Relaxed surfaces of Ni3O4 (Cmmm)

Miller indices refer to the conventional cell with roughly a = 5.8 Å, b = 8.2 Å, c = 2.9 Å. A slab's termination, or an adsorbate's site, needn't be the most stable one. Unless it was free, the lattice is the bulk crystal's, which may come from another functional.

A (201) slab with H added as an adsorbate (1 H, 12 Ni and 16 O atoms, net moment 1.1 μB), relaxed in r2SCAN with the first 14 atoms held:
29
Lattice="5.7724 0 0 0.0628 5.7721 0 0 0 20.4756" pbc="T T F"
O 1.323 1.295 5.673
Ni 0.042 0.052 5.987
Ni 2.872 0.134 5.97
Ni 0.237 2.862 5.995
O 1.412 4.52 5.982
O 4.521 1.393 6.071
O 4.535 4.512 6.11
Ni 4.434 1.497 7.982
O 5.773 3.093 8.011
Ni 1.556 4.434 7.961
Ni 4.446 4.4 7.983
O 3.136 5.713 7.981
O 5.729 5.727 7.991
O 3.142 3.06 8.103
O 4.355 4.3 9.871
Ni 2.983 0.105 10.035
O 4.337 1.654 9.979
Ni 0.163 2.974 10.031
Ni 3.031 2.98 9.987
O 1.728 4.304 10.012
O 1.706 1.679 10.055
O 2.961 2.894 11.889
Ni 4.513 1.585 12.003
Ni 1.666 4.453 12.016
O 2.921 0.265 12.071
Ni 1.64 1.585 12.059
O 0.325 2.878 12.077
O 0.295 0.254 12.443
H 0.183 0.147 13.396

A (201) slab (12 Ni and 16 O atoms, net moment 0.3 μB), relaxed in r2SCAN with the first 14 atoms held:
28
Lattice="5.7724 0 0 0.0628 5.7721 0 0 0 20.4756" pbc="T T F"
O 1.323 1.295 5.673
Ni 0.042 0.052 5.987
Ni 2.872 0.134 5.97
Ni 0.237 2.862 5.995
O 1.412 4.52 5.982
O 4.521 1.393 6.071
O 4.535 4.512 6.11
Ni 4.434 1.497 7.982
O 5.773 3.093 8.011
Ni 1.556 4.434 7.961
Ni 4.446 4.4 7.983
O 3.136 5.713 7.981
O 5.729 5.727 7.991
O 3.142 3.06 8.103
O 4.376 4.278 9.872
Ni 2.958 0.105 10.018
O 4.318 1.647 9.96
O 1.683 1.717 9.99
Ni 0.153 2.969 9.997
Ni 3.023 2.987 9.993
O 1.723 4.311 9.996
O 0.26 2.878 11.915
O 2.914 2.897 11.869
O 2.876 0.249 11.999
Ni 4.547 1.409 11.981
Ni 1.587 1.571 11.99
Ni 1.538 4.513 12.008
O 0.329 0.303 12.302

A (201) slab with H added as an adsorbate (1 H, 12 Ni and 16 O atoms, net moment 1 μB), relaxed in HSE06+D4 with the first 14 atoms held:
29
Lattice="5.7724 0 0 0.0628 5.7721 0 0 0 20.4756" pbc="T T F"
O 1.323 1.295 5.673
Ni 0.042 0.052 5.987
Ni 2.872 0.134 5.97
Ni 0.237 2.862 5.995
O 1.412 4.52 5.982
O 4.521 1.393 6.071
O 4.535 4.512 6.11
Ni 4.434 1.497 7.982
O 5.773 3.093 8.011
Ni 1.556 4.434 7.961
Ni 4.446 4.4 7.983
O 3.136 5.713 7.981
O 5.729 5.727 7.991
O 3.142 3.06 8.103
O 4.34 1.657 9.917
O 4.352 4.284 9.853
Ni 2.989 0.096 10.012
O 1.732 1.683 10.046
Ni 0.178 2.98 10.013
Ni 3.042 2.975 9.962
O 1.756 4.284 10.015
O 2.992 2.884 11.848
Ni 1.667 1.582 12.027
Ni 4.538 1.568 11.965
Ni 1.691 4.445 11.999
O 2.94 0.277 12.07
O 0.36 2.859 12.079
O 0.33 0.252 12.424
H 0.208 0.152 13.372
